Relaxed point defects in Hg2Cd2ZnSe5 (I-4m2)

Each is one defect in a periodic cell, named by the atoms that it adds and removes. Nearby atoms may have rearranged, and its site needn't be the most stable one. Unless it was free, the lattice is the bulk crystal's, which may come from another functional.

One interstitial Ga atom (Cd10GaHg10Se25Zn5, charge +3), relaxed in r2SCAN+rVV10:
51
Lattice="8.4785 4.2392 0 4.2392 -8.4785 0 2.1196 2.1196 -15.2136" pbc="T T T"
Se 10.601 -4.223 -14.004
Se 10.595 4.236 -14
Se 6.372 -4.263 -13.949
Se 6.358 0.022 -13.949
Se 10.592 0.01 -13.919
Cd 8.515 -4.179 -12.464
Cd 4.21 -0.062 -12.472
Cd 12.736 -0.033 -12.458
Cd 8.478 4.253 -12.519
Cd 8.459 0.038 -12.441
Se 4.243 2.117 -10.983
Se 4.277 -2.172 -10.893
Se 8.442 -2.067 -10.886
Se 12.717 -2.25 -10.639
Se 8.466 2.262 -10.649
Hg 6.357 -2.123 -9.303
Hg 6.651 -6.221 -9.191
Hg 10.339 -1.869 -9.176
Hg 10.84 1.866 -9.211
Hg 6.065 1.972 -9.181
Ga 8.473 4.242 -9.153
Se 1.963 -0.015 -7.754
Se 10.748 -4.23 -7.745
Se 6.435 -4.172 -7.64
Se 6.265 -0.076 -7.632
Se 10.579 0.014 -7.451
Hg 4.349 -4.311 -6.05
Hg 8.33 0.061 -6.019
Hg 8.211 -4.148 -5.75
Hg 4.494 -0.091 -5.724
Hg 8.481 4.231 -5.742
Se 4.269 -6.307 -4.379
Se 4.21 -2.244 -4.394
Se 8.512 -2.015 -4.386
Se 4.249 2.128 -4.429
Se 8.462 2.067 -4.36
Cd 6.385 -6.37 -2.81
Cd 2.106 -2.136 -2.8
Cd 6.355 -2.126 -2.838
Cd 10.633 -2.093 -2.812
Cd 6.341 2.147 -2.79
Se 6.356 -4.237 -1.29
Se 10.591 -4.207 -1.281
Se 2.128 -0.008 -1.296
Se 6.357 -0.008 -1.3
Se 10.611 0 -1.253
Zn 4.254 -4.239 -0.003
Zn 8.466 -4.21 -0.036
Zn 4.245 0.002 -0.042
Zn 8.472 -0.008 -0.039
Zn 8.485 4.24 -0.048

One interstitial Ga atom (Cd10GaHg10Se25Zn5, charge +2, atomic moments summing to 0.7 μB), relaxed in r2SCAN+rVV10:
51
Lattice="8.4785 4.2392 0 4.2392 -8.4785 0 2.1196 2.1196 -15.2136" pbc="T T T"
Se 6.359 -4.254 -13.956
Se 10.601 -4.228 -13.984
Se 10.589 4.243 -13.98
Se 6.366 0.013 -13.949
Se 10.595 0.004 -13.932
Cd 8.495 -4.202 -12.453
Cd 4.223 -0.036 -12.456
Cd 8.475 4.246 -12.471
Cd 8.472 0.031 -12.415
Cd 12.726 -0.032 -12.426
Se 4.273 -2.142 -10.877
Se 8.435 -2.098 -10.871
Se 4.24 2.12 -10.934
Se 12.723 -2.164 -10.716
Se 8.464 2.172 -10.721
Hg 6.35 -2.125 -9.26
Hg 6.575 -6.227 -9.184
Hg 10.392 -1.942 -9.202
Hg 10.791 1.937 -9.211
Hg 6.137 1.99 -9.175
Ga 8.484 4.237 -9.113
Se 6.428 -4.181 -7.606
Se 10.638 -4.231 -7.639
Se 6.283 -0.062 -7.607
Se 2.088 -0.006 -7.641
Se 10.584 0.002 -7.504
Hg 4.324 -4.284 -6.041
Hg 8.368 0.035 -6.02
Hg 8.428 -4.172 -5.874
Hg 4.299 -0.052 -5.851
Hg 8.486 4.234 -5.778
Se 4.253 -6.308 -4.38
Se 4.223 -2.201 -4.407
Se 8.495 -2.046 -4.395
Se 4.241 2.13 -4.423
Se 8.47 2.068 -4.37
Cd 6.354 -2.125 -2.853
Cd 6.38 -6.357 -2.823
Cd 2.125 -2.137 -2.821
Cd 10.606 -2.092 -2.822
Cd 6.338 2.125 -2.815
Se 6.359 -4.233 -1.289
Se 10.593 -4.222 -1.296
Se 2.126 -0.005 -1.301
Se 6.356 -0.012 -1.295
Se 10.602 0.004 -1.257
Zn 4.25 -4.237 -0.008
Zn 8.475 -4.219 -0.032
Zn 4.24 0 -0.033
Zn 8.468 -0.005 -0.023
Zn 8.482 4.242 -0.046

One interstitial Ga atom (Cd20GaHg20Se50Zn10, charge +1), relaxed in r2SCAN+rVV10:
101
Lattice="12.7177 -4.2392 0 -4.2392 -12.7177 0 2.1196 2.1196 -15.2136" pbc="T T T"
Zn 10.606 -10.583 -15.208
Zn 2.107 -6.341 -15.206
Se 2.108 -8.476 -13.952
Se 6.346 -8.476 -13.953
Se 6.355 -4.225 -13.96
Se 6.349 -12.717 -13.931
Se 10.597 -12.711 -13.94
Se 10.604 -8.46 -13.927
Se 2.108 -4.224 -13.918
Se 10.595 -4.236 -13.942
Se 2.1 -0.002 -13.934
Se 6.349 0.012 -13.943
Cd 4.221 -12.717 -12.374
Cd 8.478 -12.719 -12.384
Cd -0.001 -8.474 -12.382
Cd 4.228 -8.465 -12.395
Cd 8.468 -8.507 -12.397
Cd 12.7 -4.274 -12.362
Cd 4.246 -4.229 -12.386
Cd 8.469 -4.224 -12.395
Cd 4.219 0.042 -12.39
Cd -0.007 -4.186 -12.345
Se 8.489 -14.842 -10.832
Se 0.008 -10.582 -10.809
Se 4.232 -10.587 -10.838
Se 8.456 -10.606 -10.819
Se 8.303 -6.363 -10.85
Se -0.01 -6.347 -10.833
Se 4.184 -6.349 -10.829
Se 4.449 -2.094 -10.844
Se 8.529 -2.118 -10.818
Se 12.723 -6.345 -10.729
Hg 10.588 -10.637 -9.263
Hg 10.342 -6.404 -9.314
Hg 2.401 -2.125 -9.337
Hg -2.121 -10.613 -9.243
Hg 2.135 -10.586 -9.239
Hg 6.33 -10.619 -9.24
Hg 2.069 -6.365 -9.21
Hg 10.654 -2.118 -9.206
Hg 6.19 -6.384 -9.135
Hg 6.553 -2.096 -9.09
Se 2.112 -12.672 -7.594
Se 6.305 -12.714 -7.624
Se -2.114 -8.492 -7.641
Se 2.162 -8.482 -7.625
Se 6.347 -8.517 -7.611
Se 10.535 -8.532 -7.619
Se 2.126 -4.246 -7.61
Se 6.345 -4.247 -7.59
Se 10.57 -4.234 -7.607
Ga 0.016 -2.103 -7.61
Se 2.135 0.013 -7.604
Hg 8.454 -12.549 -6.136
Hg 0.025 -8.649 -6.113
Hg 0.004 -12.766 -5.983
Hg 4.209 -12.715 -5.977
Hg 4.253 -8.49 -5.982
Hg 8.425 -8.441 -5.978
Hg 4.224 -4.252 -5.988
Hg 8.456 -4.238 -5.993
Hg -0.072 -4.484 -5.912
Hg 12.697 -3.987 -5.874
Se -0.003 -2.121 -4.477
Se 8.483 -14.64 -4.383
Se 0.009 -10.637 -4.398
Se 4.239 -10.599 -4.398
Se 8.474 -10.571 -4.402
Se 0.015 -6.532 -4.392
Se 4.252 -6.367 -4.406
Se 8.492 -6.341 -4.393
Se 4.233 -2.142 -4.392
Se 8.484 -2.118 -4.407
Cd 10.636 -6.357 -2.853
Cd 2.083 -2.117 -2.863
Cd 6.35 -14.83 -2.829
Cd -2.1 -10.593 -2.831
Cd 2.129 -10.573 -2.831
Cd 6.353 -10.612 -2.838
Cd 10.595 -10.592 -2.847
Cd 6.369 -6.351 -2.841
Cd 2.148 -6.338 -2.833
Cd 6.366 -2.106 -2.85
Se -2.134 -12.721 -1.295
Se 2.113 -12.71 -1.292
Se 6.357 -12.714 -1.263
Se -2.121 -8.468 -1.277
Se 2.109 -8.461 -1.273
Se 6.352 -8.479 -1.295
Se 10.593 -8.475 -1.292
Se 2.108 -4.222 -1.285
Se 6.361 -4.227 -1.29
Se 10.6 -4.239 -1.29
Zn 8.475 -16.951 -0.001
Zn -0.006 -12.717 -0.016
Zn 4.223 -12.727 -0.003
Zn 4.239 -8.474 -0.009
Zn 8.458 -8.472 -0.009
Zn -0.012 -4.245 -0.003
Zn 4.247 -4.215 -0.014
Zn 8.471 -4.221 -0.004
